Relaxed point defects in Ga4Mg5Li2Te12 (I-4)

Each is one defect in a periodic cell, named by the atoms that it adds and removes. Nearby atoms may have rearranged, and its site needn't be the most stable one. Unless it was free, the lattice is the bulk crystal's, which may come from another functional.

One Te vacancy (Ga16Li8Mg20Te47, charge +2), relaxed in r2SCAN:
91
Lattice="-12.5994 0 0 -6.2997 -12.5994 0 3.1499 3.1499 18.5874" pbc="T T T"
Te -11.075 -10.871 1.288
Te -14.115 -7.996 1.311
Te -7.869 -7.972 1.298
Te -11.05 -4.575 1.262
Te -4.739 -4.606 1.278
Te -7.78 -1.771 1.258
Te -1.612 -1.75 1.372
Mg -3.077 -6.235 2.832
Ga -12.561 -9.404 2.899
Mg -9.5 -6.232 2.896
Ga -12.558 -3.196 2.895
Ga -6.24 -3.185 2.897
Mg -3.193 0.076 2.872
Ga -6.654 -8.905 3.34
Mg -8.958 -0.392 3.279
Te -4.793 -1.611 4.444
Te -14.071 -10.877 4.502
Te -7.763 -10.921 4.482
Te -11.069 -7.923 4.472
Te -4.702 -7.826 4.534
Te -14.076 -4.641 4.473
Te -7.796 -4.642 4.453
Te -11.119 -1.608 4.455
Li -12.599 -6.309 6.072
Li -6.31 -6.222 6.138
Mg -3.146 -3.122 6.129
Li -6.282 0.018 6.093
Li 0.031 0.02 6.124
Mg -15.765 -9.479 6.233
Mg -9.482 -9.445 6.197
Mg -9.478 -3.164 6.152
Te -14.22 -7.753 7.726
Te -7.904 -7.763 7.726
Te -10.999 -4.845 7.721
Te -4.663 -4.796 7.735
Te -7.931 -1.457 7.697
Te -1.611 -1.45 7.714
Te -17.304 -11.14 7.774
Te -10.99 -11.142 7.751
Mg -12.609 -9.441 9.299
Mg -6.317 -9.44 9.332
Ga -9.449 -6.296 9.292
Ga -3.145 -6.282 9.305
Mg -12.603 -3.147 9.287
Mg -6.305 -3.13 9.285
Ga -9.444 -0.017 9.315
Ga -3.139 -0.003 9.312
Te -10.912 -7.837 10.85
Te -7.986 -4.753 10.841
Te -4.617 -7.822 10.861
Te -1.672 -4.758 10.866
Te -10.915 -1.552 10.866
Te -4.613 -1.538 10.86
Te -7.982 1.531 10.861
Te -1.681 1.523 10.889
Mg -12.585 -6.299 12.442
Mg -6.309 -6.286 12.435
Mg -6.284 0.01 12.442
Li -15.768 -9.466 12.488
Li -9.466 -9.454 12.5
Li -9.462 -3.177 12.507
Li -3.146 -3.152 12.505
Mg 0.004 -0.025 12.465
Te -14.122 -7.964 14.078
Te -7.86 -7.914 14.096
Te -11.083 -4.674 14.133
Te -4.778 -4.667 14.102
Te -7.791 -1.677 14.069
Te -1.507 -1.68 14.13
Te -4.783 1.648 14.128
Te 1.509 1.648 14.123
Ga -6.379 -9.453 15.588
Ga -12.595 -9.419 15.621
Mg -3.121 -6.299 15.642
Ga -6.288 -3.161 15.63
Mg -9.458 -0.093 15.622
Mg -9.487 -6.314 15.74
Ga -12.605 -3.191 15.67
Mg -3.134 -0.013 15.673
Te -4.872 -7.92 17.232
Te -7.715 -4.693 17.246
Te -4.86 -1.61 17.237
Te -7.719 1.559 17.245
Te -1.451 1.63 17.249
Te -11.24 -7.914 17.324
Te -1.459 -4.736 17.295
Te -11.151 -1.641 17.254
Ga 2.773 2.69 18.117
Ga -9.455 -9.427 18.547
Ga -9.431 -3.164 18.548
Ga -3.134 -3.119 18.53

One Te vacancy (Ga16Li8Mg20Te47, charge -2), relaxed in r2SCAN:
91
Lattice="-12.5994 0 0 -6.2997 -12.5994 0 3.1499 3.1499 18.5874" pbc="T T T"
Ga -12.595 -6.272 0.025
Ga -6.334 -6.326 0.06
Ga -6.363 -0.008 0.051
Ga -12.098 -0.068 0.402
Te -11.089 -10.903 1.322
Te -14.171 -7.939 1.339
Te -4.814 -4.541 1.331
Te -1.519 -1.791 1.276
Te -7.621 -8.112 1.423
Te -11.061 -4.64 1.402
Te -7.982 -1.592 1.36
Mg -16.444 -12.145 2.439
Ga -5.647 -9.76 2.795
Mg -9.377 -6.443 2.846
Ga -12.67 -9.475 2.893
Ga -12.651 -3.14 2.939
Ga -6.397 -3.074 2.885
Mg -3.068 -0.031 2.853
Mg -3.194 -6.231 2.96
Te -14.354 -10.989 4.245
Te -11.121 -1.507 4.347
Te -7.759 -10.952 4.369
Te -7.861 -4.639 4.445
Te -4.842 -1.59 4.449
Te -11.14 -7.983 4.463
Te -14.087 -4.659 4.542
Te -4.781 -7.776 4.592
Li -6.438 0.082 5.942
Mg -9.419 -9.538 6.013
Mg -9.504 -3.047 6.007
Li -0.069 0.024 6.018
Mg -15.724 -9.359 6.057
Li -12.579 -6.316 6.091
Li -6.342 -6.214 6.097
Mg -3.197 -3.12 6.085
Te -17.271 -11.096 7.675
Te -11.017 -11.13 7.693
Te -7.958 -7.785 7.676
Te -10.97 -4.773 7.699
Te -7.938 -1.454 7.701
Te -1.633 -1.477 7.721
Te -14.183 -7.776 7.776
Te -4.686 -4.791 7.76
Mg -6.304 -9.438 9.239
Mg -12.575 -9.463 9.326
Ga -9.45 -6.292 9.25
Ga -3.157 -6.299 9.299
Mg -12.617 -3.149 9.291
Mg -6.322 -3.121 9.296
Ga -9.471 0.028 9.26
Ga -3.174 0.003 9.261
Te -10.942 -1.508 10.848
Te -1.679 1.54 10.825
Te -10.897 -7.816 10.868
Te -4.654 -7.827 10.859
Te -7.972 -4.785 10.851
Te -1.674 -4.778 10.882
Te -4.622 -1.527 10.862
Te -7.987 1.524 10.871
Li -15.772 -9.45 12.52
Li -9.355 -9.392 12.531
Mg -12.61 -6.334 12.5
Mg -6.31 -6.298 12.524
Li -9.483 -3.18 12.469
Li -3.164 -3.165 12.539
Mg -6.286 0.006 12.488
Mg -0.029 0.011 12.484
Te -7.793 -1.73 14.047
Te -14.122 -7.981 14.133
Te -11.075 -4.677 14.124
Te -1.515 -1.67 14.138
Te -4.717 1.668 14.064
Te 1.491 1.651 14.125
Te -7.753 -7.942 14.24
Te -4.755 -4.689 14.175
Mg -9.432 -0.043 15.61
Ga -12.618 -9.553 15.671
Ga -12.592 -3.187 15.701
Ga -6.294 -3.162 15.7
Mg -3.154 0.005 15.722
Ga -6.177 -9.421 15.838
Mg -3.16 -6.377 15.799
Mg -9.475 -6.322 15.775
Te -7.664 1.401 17.142
Te -11.142 -1.608 17.237
Te -11.243 -7.947 17.292
Te -7.746 -4.69 17.306
Te -1.453 -4.697 17.299
Te -4.86 -1.617 17.287
Te -1.48 1.635 17.3
Te -4.613 -8.065 17.462

One Te vacancy (Ga16Li8Mg20Te47, charge +1, atomic moments summing to 0.5 μB), relaxed in r2SCAN:
91
Lattice="-12.5994 0 0 -6.2997 -12.5994 0 3.1499 3.1499 18.5874" pbc="T T T"
Te -7.836 -8.006 1.243
Te -11.078 -10.877 1.291
Te -14.118 -7.987 1.308
Te -11.039 -4.585 1.269
Te -4.733 -4.592 1.258
Te -7.798 -1.768 1.269
Te -1.608 -1.756 1.384
Mg -9.442 -6.316 2.817
Mg -3.102 -6.239 2.85
Ga -12.564 -9.4 2.901
Ga -12.536 -3.193 2.899
Ga -6.25 -3.209 2.892
Mg -3.192 0.079 2.913
Mg -8.95 -0.369 3.301
Ga -7.085 -8.483 3.759
Te -7.777 -4.699 4.436
Te -4.809 -1.636 4.445
Te -7.762 -10.998 4.461
Te -14.04 -10.873 4.536
Te -11.043 -7.943 4.458
Te -4.638 -7.834 4.503
Te -14.058 -4.642 4.466
Te -11.089 -1.628 4.477
Mg -9.433 -9.534 6.13
Li -12.586 -6.333 6.055
Li -6.219 -6.275 6.102
Mg -9.445 -3.212 6.129
Mg -3.137 -3.129 6.116
Li -6.257 0.01 6.109
Li 0.006 0.018 6.111
Mg -15.77 -9.421 6.202
Te -17.293 -11.13 7.745
Te -7.907 -7.779 7.694
Te -10.993 -4.857 7.719
Te -7.927 -1.472 7.694
Te -1.607 -1.466 7.732
Te -10.991 -11.133 7.775
Te -14.197 -7.752 7.757
Te -4.663 -4.781 7.75
Mg -12.604 -9.442 9.323
Mg -6.31 -9.435 9.299
Ga -9.434 -6.316 9.27
Ga -3.139 -6.272 9.301
Mg -12.597 -3.16 9.286
Mg -6.296 -3.119 9.297
Ga -9.451 -0.011 9.286
Ga -3.136 -0.004 9.308
Te -7.981 -4.762 10.829
Te -10.899 -7.833 10.858
Te -4.621 -7.819 10.851
Te -1.669 -4.755 10.876
Te -10.914 -1.547 10.85
Te -4.607 -1.531 10.876
Te -7.994 1.524 10.859
Te -1.668 1.532 10.873
Mg -12.588 -6.307 12.444
Mg -6.309 -6.287 12.435
Mg -6.292 0.012 12.443
Li -15.777 -9.462 12.48
Li -9.453 -9.457 12.492
Li -9.465 -3.184 12.484
Li -3.147 -3.155 12.515
Mg 0.009 -0.018 12.451
Te -14.132 -7.963 14.078
Te -7.863 -7.911 14.094
Te -11.088 -4.667 14.113
Te -4.781 -4.67 14.106
Te -7.798 -1.687 14.053
Te -1.501 -1.668 14.112
Te -4.787 1.659 14.11
Te 1.503 1.654 14.114
Ga -12.599 -9.418 15.624
Ga -6.38 -9.447 15.597
Ga -6.292 -3.157 15.638
Mg -9.459 -0.094 15.609
Mg -9.5 -6.304 15.733
Mg -3.12 -6.291 15.665
Ga -12.608 -3.187 15.665
Mg -3.136 -0.006 15.658
Te -4.875 -7.925 17.243
Te -7.73 -4.695 17.236
Te -11.149 -1.637 17.242
Te -4.852 -1.598 17.212
Te -7.724 1.553 17.233
Te -1.458 1.631 17.247
Te -11.242 -7.912 17.321
Te -1.46 -4.707 17.287
Ga 2.768 2.68 18.133
Ga -9.461 -9.428 18.565
Ga -9.43 -3.161 18.555
Ga -3.166 -3.127 18.563

One Te vacancy (Ga16Li8Mg20Te47, charge -1, atomic moments summing to 0.6 μB), relaxed in r2SCAN:
91
Lattice="-12.5994 0 0 -6.2997 -12.5994 0 3.1499 3.1499 18.5874" pbc="T T T"
Ga -12.579 -6.27 0.015
Ga -6.312 -6.315 0.034
Ga -6.345 -0.003 0.028
Ga -18.518 -12.477 0.404
Te -11.09 -10.907 1.33
Te -7.721 -8.082 1.346
Te -14.152 -7.951 1.314
Te -4.811 -4.555 1.343
Te -1.476 -1.695 1.286
Te -7.946 -1.637 1.322
Te -11.048 -4.614 1.378
Mg -9.968 0.256 2.476
Ga -5.981 -9.759 2.737
Ga -12.671 -9.474 2.886
Mg -9.423 -6.414 2.869
Mg -3.184 -6.27 2.92
Ga -12.643 -3.149 2.926
Ga -6.396 -3.105 2.904
Mg -3.138 -0.048 2.873
Te -14.347 -11.018 4.229
Te -7.794 -11.001 4.407
Te -4.802 -7.933 4.446
Te -11.116 -1.548 4.368
Te -11.15 -7.991 4.469
Te -14.106 -4.667 4.507
Te -7.85 -4.674 4.456
Te -4.858 -1.616 4.466
Li -6.313 -6.312 6.03
Mg -9.475 -3.077 6.04
Li -6.433 0.076 5.951
Mg -9.431 -9.501 6.056
Mg -15.748 -9.423 6.056
Li -12.589 -6.306 6.085
Mg -3.189 -3.135 6.097
Li -0.039 -0.002 6.051
Te -17.276 -11.119 7.7
Te -11.007 -11.139 7.691
Te -14.206 -7.793 7.732
Te -7.937 -7.783 7.69
Te -10.97 -4.786 7.7
Te -4.694 -4.844 7.713
Te -7.924 -1.454 7.704
Te -1.633 -1.483 7.725
Mg -12.581 -9.458 9.305
Mg -6.309 -9.454 9.268
Ga -9.444 -6.286 9.262
Ga -3.157 -6.315 9.284
Mg -12.607 -3.15 9.297
Mg -6.305 -3.149 9.271
Ga -9.455 0.012 9.283
Ga -3.173 -0.004 9.276
Te -1.685 1.526 10.849
Te -10.897 -7.821 10.858
Te -4.639 -7.837 10.86
Te -7.966 -4.774 10.854
Te -1.678 -4.787 10.861
Te -10.929 -1.519 10.864
Te -4.629 -1.54 10.859
Te -7.973 1.527 10.871
Li -15.753 -9.449 12.521
Li -9.381 -9.404 12.542
Mg -12.595 -6.314 12.485
Mg -6.301 -6.303 12.506
Li -3.144 -3.156 12.52
Li -9.439 -3.143 12.505
Mg -6.282 0.005 12.492
Mg -0.005 0.014 12.498
Te -14.111 -7.962 14.129
Te -11.06 -4.659 14.124
Te -4.76 -4.662 14.141
Te -7.803 -1.658 14.125
Te -1.506 -1.666 14.141
Te -4.737 1.668 14.103
Te 1.517 1.664 14.15
Te -7.75 -7.944 14.228
Ga -12.601 -9.492 15.685
Ga -12.576 -3.172 15.698
Ga -6.28 -3.15 15.692
Mg -9.424 0.025 15.713
Mg -3.134 0.008 15.724
Ga -6.185 -9.418 15.818
Mg -9.456 -6.306 15.759
Mg -3.148 -6.332 15.754
Te -11.215 -7.91 17.306
Te -7.735 -4.676 17.292
Te -1.436 -4.699 17.301
Te -11.141 -1.6 17.269
Te -4.848 -1.609 17.287
Te -7.693 1.572 17.258
Te -1.452 1.631 17.309
Te -4.669 -7.963 17.441

One Li vacancy (Ga16Li7Mg20Te48, charge -1), relaxed in r2SCAN:
91
Lattice="-12.5994 0 0 -6.2997 -12.5994 0 3.1499 3.1499 18.5874" pbc="T T T"
Ga -12.594 -6.289 0.021
Ga -6.306 -6.309 0.02
Ga -6.301 -0.002 0.034
Ga 0 0.001 0.031
Te -17.365 -10.888 1.337
Te -14.128 -7.999 1.334
Te -7.84 -8.009 1.341
Te -11.061 -4.588 1.343
Te -4.775 -4.596 1.335
Te -1.536 -1.707 1.332
Te -11.059 -10.91 1.36
Te -7.846 -1.695 1.355
Ga -12.608 -9.46 2.942
Mg -9.451 -6.3 2.903
Mg -3.15 -6.297 2.913
Ga -6.295 -3.137 2.941
Ga -6.339 -9.487 2.967
Ga -12.566 -3.112 2.964
Mg -9.516 -0.033 2.955
Mg -3.083 0.032 2.956
Te -14.12 -10.97 4.481
Te -11.082 -7.957 4.483
Te -4.802 -7.934 4.469
Te -14.097 -4.663 4.474
Te -7.817 -4.643 4.482
Te -4.78 -1.63 4.479
Te -7.683 -11.045 4.563
Te -11.218 -1.557 4.56
Mg -9.403 -9.51 6.083
Li -12.605 -6.313 6.073
Li -6.298 -6.294 6.073
Mg -9.5 -3.092 6.081
Li -6.301 -0.003 6.079
Mg -15.814 -9.498 6.152
Mg -3.095 -3.105 6.153
Te -17.354 -11.248 7.636
Te -1.554 -1.358 7.636
Te -10.98 -11.128 7.723
Te -14.24 -7.796 7.711
Te -7.914 -7.786 7.712
Te -10.985 -4.82 7.709
Te -4.665 -4.809 7.712
Te -7.924 -1.476 7.724
Mg -6.272 -9.523 9.223
Mg -12.634 -3.087 9.22
Ga -9.485 0.035 9.246
Ga -3.122 -0.042 9.246
Mg -12.601 -9.459 9.277
Ga -9.451 -6.304 9.258
Ga -3.153 -6.304 9.275
Mg -6.305 -3.148 9.278
Te -4.632 -7.856 10.822
Te -10.925 -7.829 10.844
Te -7.979 -4.779 10.846
Te -1.673 -4.753 10.823
Te -10.922 -1.536 10.841
Te -4.62 -1.541 10.847
Te -7.986 1.534 10.846
Te -1.682 1.524 10.843
Mg -12.602 -6.288 12.437
Mg -6.297 -6.319 12.436
Mg -6.303 -0.003 12.434
Mg 0.002 -0.003 12.436
Li -9.446 -9.456 12.487
Li -15.75 -9.447 12.497
Li -3.15 -3.159 12.494
Li -9.455 -3.149 12.488
Te -7.816 -7.952 14.108
Te -14.111 -7.941 14.108
Te -11.086 -4.652 14.111
Te -4.788 -4.664 14.105
Te -7.815 -1.65 14.106
Te -1.514 -1.649 14.108
Te -4.788 1.645 14.104
Te 1.512 1.645 14.112
Ga -6.306 -9.456 15.67
Ga -12.596 -9.449 15.666
Mg -9.449 -6.302 15.696
Mg -3.151 -6.303 15.7
Ga -6.301 -3.155 15.662
Ga -12.602 -3.15 15.668
Mg -9.448 0.001 15.696
Mg -3.149 0 15.692
Te -11.147 -7.918 17.27
Te -4.851 -7.926 17.263
Te -7.75 -4.681 17.266
Te -1.446 -4.687 17.27
Te -11.153 -1.616 17.268
Te -4.85 -1.623 17.261
Te -7.75 1.624 17.263
Te -1.455 1.613 17.275

One Mg vacancy (Ga16Li8Mg19Te48, charge -2), relaxed in r2SCAN:
91
Lattice="-12.5994 0 0 -6.2997 -12.5994 0 3.1499 3.1499 18.5874" pbc="T T T"
Ga -12.588 -6.306 0.033
Ga -6.28 -6.29 0.045
Ga -6.309 0.002 0.033
Ga -0.012 -0.007 0.051
Te -17.368 -10.885 1.346
Te -7.827 -8.007 1.34
Te -11.06 -4.595 1.328
Te -7.835 -1.705 1.33
Te -11.056 -10.927 1.369
Te -14.142 -7.975 1.371
Te -4.773 -4.596 1.36
Te -1.525 -1.701 1.357
Ga -12.598 -9.45 2.94
Mg -9.442 -6.287 2.907
Mg -9.451 -0.01 2.908
Ga -6.299 -9.445 2.967
Mg -3.076 -6.194 3.002
Ga -12.644 -3.233 2.991
Ga -6.254 -3.067 2.995
Mg -3.221 -0.105 3.003
Te -14.086 -10.984 4.485
Te -7.805 -10.981 4.487
Te -11.105 -7.917 4.481
Te -4.786 -7.918 4.49
Te -7.798 -4.665 4.47
Te -11.094 -1.638 4.465
Te -14.197 -4.495 4.586
Te -4.696 -1.806 4.587
Li -12.686 -6.24 6.01
Li -6.204 -0.066 6.014
Mg -9.458 -9.454 6.127
Mg -15.739 -9.449 6.128
Li -6.233 -6.218 6.146
Mg -9.447 -3.149 6.113
Li -0.064 -0.091 6.141
Te -4.511 -4.726 7.604
Te -1.791 -1.57 7.607
Te -17.289 -11.145 7.71
Te -10.977 -11.123 7.737
Te -14.22 -7.778 7.734
Te -7.91 -7.758 7.712
Te -11.007 -4.817 7.712
Te -7.89 -1.482 7.716
Ga -3.233 -6.246 9.215
Mg -6.178 -3.215 9.19
Mg -12.718 -3.084 9.188
Ga -3.066 -0.052 9.222
Mg -12.601 -9.451 9.27
Mg -6.3 -9.452 9.288
Ga -9.454 -6.274 9.26
Ga -9.442 -0.024 9.26
Te -10.913 -7.823 10.848
Te -1.687 -4.775 10.833
Te -7.949 -4.746 10.813
Te -10.946 -1.553 10.812
Te -4.612 -1.526 10.839
Te -4.62 -7.841 10.85
Te -7.985 1.52 10.852
Te -1.675 1.537 10.857
Mg -12.61 -6.281 12.42
Mg -6.307 -6.309 12.421
Mg -6.287 -0.021 12.427
Mg 0.013 0.003 12.428
Li -15.752 -9.453 12.496
Li -9.45 -9.453 12.494
Li -3.146 -3.15 12.471
Li -9.447 -3.149 12.465
Te -14.107 -7.943 14.102
Te -7.813 -7.95 14.109
Te -4.79 -4.66 14.096
Te -11.081 -4.65 14.1
Te -7.817 -1.65 14.108
Te -1.507 -1.642 14.104
Te -4.791 1.644 14.11
Te 1.518 1.642 14.12
Ga -6.3 -9.451 15.676
Ga -12.602 -9.447 15.669
Mg -9.45 -6.298 15.688
Mg -3.15 -6.298 15.688
Ga -6.298 -3.159 15.662
Ga -12.596 -3.147 15.665
Mg -9.442 -0.003 15.709
Mg -3.146 -0.002 15.696
Te -11.148 -7.909 17.263
Te -4.843 -7.918 17.264
Te -7.748 -4.695 17.264
Te -1.45 -4.681 17.258
Te -11.144 -1.624 17.271
Te -4.844 -1.631 17.262
Te -7.75 1.627 17.273
Te -1.454 1.62 17.272

One Mg vacancy (Ga16Li8Mg19Te48, charge -1, atomic moments summing to 0.6 μB), relaxed in r2SCAN:
91
Lattice="-12.5994 0 0 -6.2997 -12.5994 0 3.1499 3.1499 18.5874" pbc="T T T"
Ga -12.596 -12.59 0.023
Ga -6.296 -12.579 0.015
Ga -12.601 -6.309 0.025
Ga -6.3 -6.318 0.007
Te -7.836 -8.01 1.347
Te -4.773 -4.623 1.312
Te -1.53 -1.674 1.312
Te -17.365 -10.883 1.355
Te -11.055 -10.912 1.374
Te -14.145 -7.987 1.372
Te -11.091 -4.6 1.359
Te -7.809 -1.699 1.353
Mg -9.445 -6.291 2.917
Ga -12.665 -3.167 2.948
Ga -6.235 -3.129 2.949
Mg -9.451 -0.008 2.915
Ga -12.6 -9.449 2.951
Ga -6.302 -9.446 2.964
Mg -3.126 -6.239 2.952
Mg -3.176 -0.062 2.956
Te -14.053 -11.016 4.503
Te -7.821 -10.96 4.497
Te -11.143 -7.883 4.501
Te -4.774 -7.938 4.497
Te -7.778 -4.663 4.471
Te -14.296 -4.436 4.524
Te -4.598 -1.871 4.528
Te -11.116 -1.637 4.467
Li -12.742 -6.2 6.04
Li -6.154 -0.105 6.042
Mg -15.739 -9.491 6.134
Mg -9.459 -9.409 6.134
Li -6.186 -6.191 6.121
Mg -9.449 -3.15 6.106
Li -0.108 -0.112 6.117
Te -17.317 -11.179 7.696
Te -10.96 -11.117 7.733
Te -14.233 -7.785 7.732
Te -7.88 -7.723 7.699
Te -11.008 -4.816 7.703
Te -4.46 -4.675 7.653
Te -1.833 -1.624 7.653
Te -7.89 -1.487 7.707
Mg -6.195 -3.182 9.226
Mg -12.699 -3.121 9.224
Mg -12.6 -9.454 9.274
Mg -6.298 -9.451 9.269
Ga -9.447 -6.275 9.257
Ga -3.193 -6.254 9.255
Ga -9.451 -0.027 9.257
Ga -3.1 -0.048 9.257
Te -10.9 -7.83 10.837
Te -4.631 -7.829 10.84
Te -7.952 -4.744 10.811
Te -10.945 -1.559 10.81
Te -7.997 1.521 10.84
Te -1.663 1.528 10.842
Te -1.669 -4.789 10.873
Te -4.626 -1.513 10.872
Mg -12.58 -6.302 12.448
Mg -6.311 -6.3 12.432
Mg 0.016 -0.003 12.436
Li -9.443 -9.464 12.489
Li -15.754 -9.443 12.489
Li -9.447 -3.148 12.467
Li -3.146 -3.148 12.489
Mg -6.312 -0.002 12.455
Te -14.1 -7.954 14.106
Te -7.816 -7.951 14.106
Te -4.794 -4.652 14.102
Te -11.069 -4.649 14.111
Te -7.829 -1.651 14.118
Te -1.507 -1.641 14.11
Te -4.787 1.648 14.116
Te 1.526 1.643 14.114
Ga -12.593 -9.448 15.676
Ga -6.294 -9.449 15.662
Mg -9.443 -6.301 15.694
Mg -3.148 -6.299 15.674
Ga -12.597 -3.151 15.662
Ga -6.307 -3.158 15.666
Mg -9.443 0.003 15.715
Mg -3.151 -0.004 15.7
Te -11.145 -7.908 17.273
Te -4.847 -7.904 17.252
Te -7.748 -4.693 17.277
Te -1.446 -4.697 17.251
Te -11.148 -1.626 17.27
Te -4.859 -1.627 17.268
Te -7.736 1.625 17.284
Te -1.452 1.627 17.263

One Ga vacancy (Ga15Li8Mg20Te48, charge -3), relaxed in r2SCAN:
91
Lattice="-12.5994 0 0 -6.2997 -12.5994 0 3.1499 3.1499 18.5874" pbc="T T T"
Ga -12.594 -6.296 0.007
Ga -6.3 -6.306 0.007
Te -17.396 -10.865 1.273
Te -11.054 -10.923 1.344
Te -14.151 -8.015 1.313
Te -4.748 -4.581 1.31
Te -7.847 -1.676 1.339
Te -1.5 -1.728 1.27
Te -7.804 -7.986 1.375
Te -11.099 -4.609 1.376
Mg -3.016 -0.088 2.808
Mg -9.581 0.09 2.806
Ga -12.622 -9.49 2.897
Ga -6.148 -9.474 2.876
Mg -9.451 -6.297 2.879
Mg -3.152 -6.3 2.905
Ga -12.755 -3.122 2.876
Ga -6.277 -3.104 2.895
Te -7.771 -10.951 4.448
Te -11.129 -1.643 4.442
Te -14.115 -10.996 4.483
Te -11.113 -7.95 4.463
Te -4.809 -7.863 4.544
Te -14.092 -4.739 4.542
Te -7.786 -4.645 4.463
Te -4.781 -1.601 4.484
Mg -9.465 -3.114 6.049
Li 0.001 0 6.031
Mg -9.435 -9.479 6.055
Mg -15.746 -9.432 6.077
Li -12.581 -6.341 6.102
Li -6.322 -6.261 6.1
Mg -3.159 -3.174 6.075
Li -6.299 0 6.074
Te -17.276 -11.12 7.714
Te -10.975 -11.122 7.73
Te -7.935 -7.781 7.719
Te -10.965 -4.81 7.709
Te -7.928 -1.475 7.726
Te -1.622 -1.486 7.706
Te -14.218 -7.795 7.754
Te -4.682 -4.815 7.752
Mg -12.604 -9.471 9.316
Mg -6.29 -9.442 9.282
Ga -9.454 -6.294 9.287
Ga -3.149 -6.303 9.308
Mg -12.602 -3.151 9.281
Mg -6.308 -3.14 9.3
Ga -9.458 0.003 9.294
Ga -3.139 -0.009 9.284
Te -1.646 1.514 10.842
Te -10.942 -7.814 10.851
Te -4.627 -7.828 10.873
Te -7.979 -4.763 10.861
Te -1.661 -4.773 10.868
Te -10.937 -1.53 10.86
Te -4.62 -1.536 10.858
Te -7.981 1.511 10.882
Li -9.441 -9.45 12.438
Mg -12.62 -6.324 12.536
Mg -6.297 -6.278 12.51
Li -9.457 -3.15 12.522
Li -3.143 -3.15 12.522
Mg -6.297 -0.028 12.514
Mg 0.026 0.023 12.532
Li -15.751 -9.451 12.562
Te -7.855 -7.957 14.027
Te -4.734 1.656 14.021
Te -14.106 -7.972 14.147
Te -11.079 -4.651 14.12
Te -4.754 -4.646 14.127
Te -7.834 -1.665 14.129
Te -1.517 -1.65 14.117
Te 1.509 1.668 14.15
Ga -12.623 -9.6 15.708
Ga -6.268 -9.304 15.716
Mg -9.421 -6.33 15.684
Ga -12.598 -3.15 15.7
Ga -6.295 -3.157 15.687
Mg -3.173 0.028 15.684
Mg -3.24 -6.431 15.794
Mg -9.349 0.126 15.791
Te -11.133 -7.941 17.204
Te -1.458 -4.702 17.25
Te -11.132 -1.599 17.246
Te -1.466 1.641 17.208
Te -4.883 -7.953 17.324
Te -7.738 -4.705 17.276
Te -4.856 -1.603 17.273
Te -7.707 1.65 17.318
Ga -9.449 -9.448 18.564

One Ga vacancy (Ga15Li8Mg20Te48, charge -2, atomic moments summing to 0.6 μB), loosely relaxed in r2SCAN:
91
Lattice="-12.5994 0 0 -6.2997 -12.5994 0 3.1499 3.1499 18.5874" pbc="T T T"
Te -17.738 -11.261 1.292
Te -11.062 -10.898 1.321
Te -14.127 -7.992 1.311
Te -4.772 -4.606 1.309
Te -7.839 -1.698 1.319
Te -1.156 -1.327 1.288
Te -7.823 -8.014 1.36
Te -11.075 -4.576 1.36
Mg -9.544 0.007 2.83
Mg -3.053 -0.001 2.83
Ga -12.602 -9.465 2.895
Ga -6.25 -9.543 2.893
Mg -9.45 -6.295 2.882
Mg -3.15 -6.299 2.876
Ga -6.293 -3.128 2.893
Ga -12.651 -3.049 2.892
Te -14.132 -10.991 4.422
Te -14.112 -4.646 4.449
Te -4.767 -1.602 4.424
Te -7.826 -10.938 4.533
Te -4.785 -7.952 4.452
Te -11.12 -7.928 4.47
Te -7.768 -4.673 4.469
Te -11.069 -1.656 4.528
Li -12.618 -6.279 6.047
Li -6.298 0.005 6.028
Mg -15.733 -9.454 6.086
Mg -9.483 -9.434 6.133
Li -6.29 -6.336 6.051
Mg -9.409 -3.16 6.119
Mg -3.172 -3.152 6.079
Li 0.004 0.003 6.063
Te -17.261 -11.124 7.724
Te -11.008 -11.126 7.744
Te -14.216 -7.773 7.722
Te -7.924 -7.773 7.742
Te -10.97 -4.829 7.712
Te -4.688 -4.835 7.716
Te -7.893 -1.466 7.734
Te -1.638 -1.479 7.705
Mg -6.284 -9.453 9.298
Mg -12.621 -9.448 9.323
Ga -9.453 -6.292 9.304
Ga -3.15 -6.3 9.296
Mg -6.292 -3.156 9.301
Mg -12.603 -3.149 9.27
Ga -9.441 0 9.304
Ga -3.155 -0.01 9.291
Te -1.649 1.499 10.846
Te -10.946 -7.805 10.865
Te -4.621 -7.822 10.871
Te -7.981 -4.756 10.87
Te -1.664 -4.769 10.858
Te -10.933 -1.539 10.855
Te -4.614 -1.547 10.868
Te -7.983 1.521 10.892
Li -9.441 -9.457 12.426
Mg -12.618 -6.298 12.535
Mg -6.306 -6.288 12.504
Li -3.14 -3.166 12.533
Li -9.457 -3.14 12.532
Mg -6.286 -0.019 12.508
Mg 0.018 -0.007 12.527
Li -15.758 -9.448 12.563
Te -7.88 -7.961 14.03
Te -4.709 1.654 14.029
Te -14.097 -7.973 14.141
Te -4.764 -4.651 14.125
Te -7.83 -1.658 14.124
Te 1.495 1.665 14.143
Te -11.08 -4.635 14.157
Te -1.518 -1.667 14.154
Ga -12.59 -9.573 15.681
Ga -6.304 -9.332 15.688
Mg -9.424 -6.327 15.705
Ga -6.298 -3.154 15.674
Ga -12.598 -3.149 15.739
Mg -3.17 0.023 15.709
Mg -3.242 -6.433 15.764
Mg -9.352 0.128 15.762
Te -11.155 -7.927 17.238
Te -1.447 1.625 17.245
Te -4.958 -7.905 17.268
Te -7.736 -4.689 17.281
Te -1.466 -4.735 17.28
Te -11.126 -1.57 17.282
Te -4.866 -1.612 17.28
Te -7.632 1.598 17.264
Ga -9.451 -9.447 18.557
Ga -3.168 -3.179 18.577
Ga -9.427 -3.12 18.584
